Relaxed surfaces of PrAsO4 (I41/a)

Miller indices refer to the conventional cell with roughly a = 5.2 Å, c = 11.7 Å. A slab's termination, or an adsorbate's site, needn't be the most stable one. Unless it was free, the lattice is the bulk crystal's, which may come from another functional.

A (001) slab with H2O added as an adsorbate (As4H2O17Pr4), relaxed in r2SCAN with the first 16 atoms held:
27
Lattice="5.1501 0 0 0 5.1501 0 0 0 26.1751" pbc="T T F"
O 3.401 2.681 6.551
O 1.749 5.044 6.551
As 2.575 3.863 7.417
Pr 0 1.288 7.475
O 1.338 3.098 8.34
O 3.812 4.627 8.34
O 1.302 0.593 9.48
O 3.848 1.982 9.48
As 2.575 1.288 10.366
Pr 0 3.863 10.369
O 3.256 0.025 11.269
O 1.894 2.55 11.269
O 0.681 0.025 12.406
O 4.469 2.55 12.406
As 0 1.288 13.309
Pr 2.575 3.863 13.306
O 3.88 0.596 14.2
O 1.258 1.992 14.207
O 1.231 4.628 15.294
O 3.894 3.13 15.369
Pr 2.557 1.274 16.229
As 0.012 3.877 16.235
O 0.833 2.732 17.152
O 4.394 5.073 17.155
H 0.67 0.362 18.235
O 1.641 0.34 18.394
H 1.835 4.563 18.578
